Relaxed structures: Ba2Sr7

One point defect at a time was put into Ba2Sr7: Sr vacancy (next to 3 Ba and 5 Sr); Ba vacancy; Ba interstitial. The perfect cell has 36 atoms. Its lattice was held, and the atoms relaxed.

Ba2Sr7 (P-3m1), relaxed in PBEsol:
{"group": "P-3m1", "cell": {"a": 6.683, "c": 12.254}, "sites": [["Ba", "2d", "1/3", "2/3", 0.2214], ["Sr", "1a", 0, 0, 0], ["Sr", "2c", 0, 0, 0.3343], ["Sr", "2d", "1/3", "2/3", 0.5569], ["Sr", "2d", "1/3", "2/3", 0.8881]]}

A neutral Sr vacancy (next to 3 Ba and 5 Sr) in Ba2Sr7 (P-3m1), 36-atom cell, relaxed in r2SCAN:
{"group": "P3m1", "cell": {"a": 13.775, "c": 12.608}, "sites": [["Ba", "1b", "1/3", "2/3", 0.2157], ["Ba", "1c", "2/3", "1/3", 0.7761], ["Ba", "3d", 0.1567, 0.3134, 0.7732], ["Ba", "3d", 0.3299, 0.165, 0.2251], ["Sr", "1a", 0, 0, 0.0009], ["Sr", "1a", 0, 0, 0.358], ["Sr", "1b", "1/3", "2/3", 0.553], ["Sr", "1b", "1/3", "2/3", 0.8787], ["Sr", "1c", "2/3", "1/3", 0.1117], ["Sr", "1c", "2/3", "1/3", 0.4463], ["Sr", "3d", 0.0015, 0.5007, 0.6648], ["Sr", "3d", 0.0033, 0.5017, 0.9999], ["Sr", "3d", 0.1659, 0.3319, 0.1083], ["Sr", "3d", 0.1723, 0.3446, 0.4351], ["Sr", "3d", 0.3243, 0.1621, 0.5608], ["Sr", "3d", 0.3456, 0.1728, 0.8977], ["Sr", "3d", 0.5011, 0.0021, 0.3331]]}

A neutral Sr vacancy (next to 3 Ba and 5 Sr) in Ba2Sr7 (P-3m1), 36-atom cell, relaxed in PBEsol:
{"group": "P3m1", "cell": {"a": 13.366, "c": 12.254}, "sites": [["Ba", "1b", "1/3", "2/3", 0.7815], ["Ba", "1c", "2/3", "1/3", 0.2235], ["Ba", "3d", 0.158, 0.3159, 0.2276], ["Ba", "3d", 0.3304, 0.1652, 0.7743], ["Sr", "1a", 0, 0, 0.0022], ["Sr", "1a", 0, 0, 0.6459], ["Sr", "1b", "1/3", "2/3", 0.1189], ["Sr", "1b", "1/3", "2/3", 0.4451], ["Sr", "1c", "2/3", "1/3", 0.5535], ["Sr", "1c", "2/3", "1/3", 0.8883], ["Sr", "3d", 0.0006, 0.5003, 0.3346], ["Sr", "3d", 0.0027, 0.5014, 0.0001], ["Sr", "3d", 0.166, 0.3321, 0.8921], ["Sr", "3d", 0.1719, 0.3438, 0.5652], ["Sr", "3d", 0.3224, 0.1612, 0.4384], ["Sr", "3d", 0.344, 0.172, 0.1028], ["Sr", "3d", 0.501, 0.002, 0.6672]]}

A neutral Ba vacancy in Ba2Sr7 (P-3m1), 36-atom cell, relaxed in r2SCAN:
{"group": "P3m1", "cell": {"a": 13.775, "c": 12.608}, "sites": [["Ba", "1a", 0, 0, 0.2236], ["Ba", "3d", 0.0019, 0.5009, 0.2165], ["Ba", "3d", 0.3336, 0.1668, 0.7802], ["Sr", "1a", 0, 0, 0.5629], ["Sr", "1a", 0, 0, 0.8895], ["Sr", "1b", "1/3", "2/3", 0.0997], ["Sr", "1b", "1/3", "2/3", 0.4551], ["Sr", "1c", "2/3", "1/3", 0.3326], ["Sr", "1c", "2/3", "1/3", 0.6633], ["Sr", "1c", "2/3", "1/3", 0.9933], ["Sr", "3d", 0.0191, 0.5095, 0.8807], ["Sr", "3d", 0.161, 0.322, 0.0088], ["Sr", "3d", 0.168, 0.3359, 0.3392], ["Sr", "3d", 0.1745, 0.3491, 0.6708], ["Sr", "3d", 0.331, 0.1655, 0.4431], ["Sr", "3d", 0.3356, 0.1678, 0.1141], ["Sr", "3d", 0.5054, 0.0109, 0.5471]]}

A neutral Ba vacancy in Ba2Sr7 (P-3m1), 36-atom cell, relaxed in PBEsol:
{"group": "P3m1", "cell": {"a": 13.366, "c": 12.254}, "sites": [["Ba", "1c", "2/3", "1/3", 0.7761], ["Ba", "3d", 0, 0.5, 0.2214], ["Ba", "3d", 0.1657, 0.3314, 0.7825], ["Sr", "1a", 0, 0, 0.5463], ["Sr", "1a", 0, 0, 0.9017], ["Sr", "1b", "1/3", "2/3", 0.0064], ["Sr", "1b", "1/3", "2/3", 0.3361], ["Sr", "1b", "1/3", "2/3", 0.6676], ["Sr", "1c", "2/3", "1/3", 0.1102], ["Sr", "1c", "2/3", "1/3", 0.4368], ["Sr", "3d", 0.0022, 0.5011, 0.8871], ["Sr", "3d", 0.1577, 0.3154, 0.1185], ["Sr", "3d", 0.1718, 0.3435, 0.4518], ["Sr", "3d", 0.3166, 0.1583, 0.3278], ["Sr", "3d", 0.3311, 0.1656, 0.6611], ["Sr", "3d", 0.3441, 0.172, 0.9912], ["Sr", "3d", 0.5009, 0.0018, 0.5577]]}

A neutral Ba interstitial in Ba2Sr7 (P-3m1), 36-atom cell, relaxed in r2SCAN:
37
Lattice="0 0 12.608 13.7747 0 0 -6.8873 11.9292 0" pbc="T T T"
Sr 3.557 6.03 0.103
Sr 9.536 1.529 1.033
Sr 3.323 1.929 1.367
Sr -0.112 7.877 1.367
Sr 6.958 7.994 1.568
Ba -1.323 3.213 2.239
Ba 6.871 3.969 2.77
Ba -3.45 9.938 2.778
Ba 3.429 9.931 2.77
Ba 1.41 4.79 3.39
Sr -0.087 11.879 4.08
Sr 0.092 0.066 4.274
Sr -3.341 6.011 4.274
Sr 4.301 6.46 4.618
Sr 10.186 1.905 5.452
Sr 3.563 2.12 5.62
Sr 0.174 7.99 5.62
Sr 7.368 8.23 5.84
Sr -0.159 3.885 6.978
Sr 6.952 4.129 7.036
Sr 3.608 9.921 7.036
Sr -3.166 10.102 7.036
Sr 7.074 0.108 8.302
Sr 3.275 5.867 8.424
Sr -3.461 6.087 8.417
Sr -6.79 11.853 8.417
Ba 3.443 1.887 9.799
Ba 10.478 2.073 9.75
Ba -0.088 8.003 9.799
Ba 6.683 7.835 9.927
Sr 6.819 3.818 11.156
Sr 0.14 4.057 11.22
Sr -3.71 9.787 11.155
Sr 3.272 9.961 11.156
Sr -0.432 11.68 12.405
Sr 10.2 5.837 12.584
Sr 6.711 11.88 12.584

A neutral Ba interstitial in Ba2Sr7 (P-3m1), 36-atom cell, relaxed in PBEsol:
37
Lattice="0 0 12.2544 13.366 0 0 -6.683 11.5753 0" pbc="T T T"
Sr 3.456 5.854 0.115
Sr 9.262 1.489 0.994
Sr 3.213 1.873 1.32
Sr -0.113 7.634 1.32
Sr 6.751 7.756 1.525
Ba -1.276 3.122 2.169
Ba 6.669 3.848 2.707
Ba -3.343 9.645 2.716
Ba 3.326 9.64 2.707
Ba 1.354 4.64 3.297
Sr -0.08 11.529 3.956
Sr 0.092 0.071 4.142
Sr -3.234 5.831 4.142
Sr 4.16 6.26 4.487
Sr 9.886 1.85 5.286
Sr 3.466 2.063 5.455
Sr 0.179 7.758 5.455
Sr 7.145 7.984 5.67
Sr -0.148 3.773 6.79
Sr 6.746 4.012 6.848
Sr 3.506 9.624 6.848
Sr -3.072 9.802 6.845
Sr 6.86 0.102 8.067
Sr 3.188 5.699 8.218
Sr -3.362 5.913 8.184
Sr -6.585 11.495 8.184
Ba 3.35 1.82 9.511
Ba 10.16 2.007 9.452
Ba -0.09 7.779 9.511
Ba 6.497 7.61 9.655
Sr 6.613 3.699 10.852
Sr 0.133 3.935 10.897
Sr -3.596 9.499 10.857
Sr 3.169 9.665 10.852
Sr -0.424 11.331 12.059
Sr 9.887 5.652 12.226
Sr 6.497 11.524 12.226
